Relaxed point defects in Ir2Te3Se3 (Pmn21)

Each is one defect in a periodic cell, named by the atoms that it adds and removes. Nearby atoms may have rearranged, and its site needn't be the most stable one. Unless it was free, the lattice is the bulk crystal's, which may come from another functional.

One Te vacancy (Ir16Se24Te23), relaxed in r2SCAN+rVV10:
63
Lattice="0 -6.2057 -10.3035 0 6.2057 -10.3035 11.5259 6.2057 0" pbc="T T T"
Se 5.76 3.801 -19.19
Ir 1.997 1.614 -18.008
Te 1.799 -0.801 -17.032
Te 9.727 5.405 -17.032
Se 7.684 2.335 -16.565
Se 0 2.374 -16.635
Se 3.811 2.325 -16.55
Ir 3.799 4.596 -15.5
Ir 7.738 4.604 -15.504
Te 0 0.78 -14.491
Te 3.916 0.796 -14.422
Te 7.591 0.809 -14.44
Te 7.61 7.002 -14.422
Se 1.9 -2.338 -13.98
Se 5.772 3.799 -14.042
Se 9.625 3.868 -13.98
Se 1.912 3.885 -13.95
Ir 1.951 1.59 -12.915
Ir 9.579 1.604 -12.93
Ir 9.575 7.796 -12.915
Te 5.754 -0.793 -11.922
Te 5.772 5.413 -11.922
Te 1.806 -0.83 -11.845
Te 1.808 5.421 -11.82
Te 9.72 5.376 -11.845
Se 0 2.389 -11.458
Se 0 -3.93 -11.406
Se 3.845 2.333 -11.404
Se 7.696 2.332 -11.406
Se 7.681 8.539 -11.404
Ir 3.797 -1.603 -10.351
Ir 7.718 -1.6 -10.352
Ir 3.808 4.606 -10.352
Ir 7.729 4.603 -10.351
Te 0 0.761 -9.343
Te 3.941 0.806 -9.282
Te 7.631 0.809 -9.283
Te 3.895 7.015 -9.283
Te 7.584 7.012 -9.282
Se 5.766 3.801 -8.887
Se 1.907 -2.374 -8.826
Se 9.619 3.832 -8.826
Se 1.913 3.869 -8.839
Se 9.613 10.075 -8.839
Ir 1.954 1.586 -7.783
Ir 9.572 7.792 -7.783
Ir 9.529 1.614 -7.705
Te 5.766 -0.799 -6.764
Te 5.76 5.407 -6.764
Te 1.812 -0.818 -6.705
Te 9.714 5.387 -6.705
Se 3.841 2.335 -6.262
Se 0 2.399 -6.32
Se 7.715 2.325 -6.246
Ir 3.788 4.604 -5.2
Ir 7.727 4.596 -5.197
Te 0 0.793 -4.188
Te 3.935 0.809 -4.136
Se 5.754 3.799 -3.739
Se 9.614 3.885 -3.646
Ir 1.946 1.604 -2.626
Te 9.717 5.421 -1.516
Se 3.83 2.332 -1.103
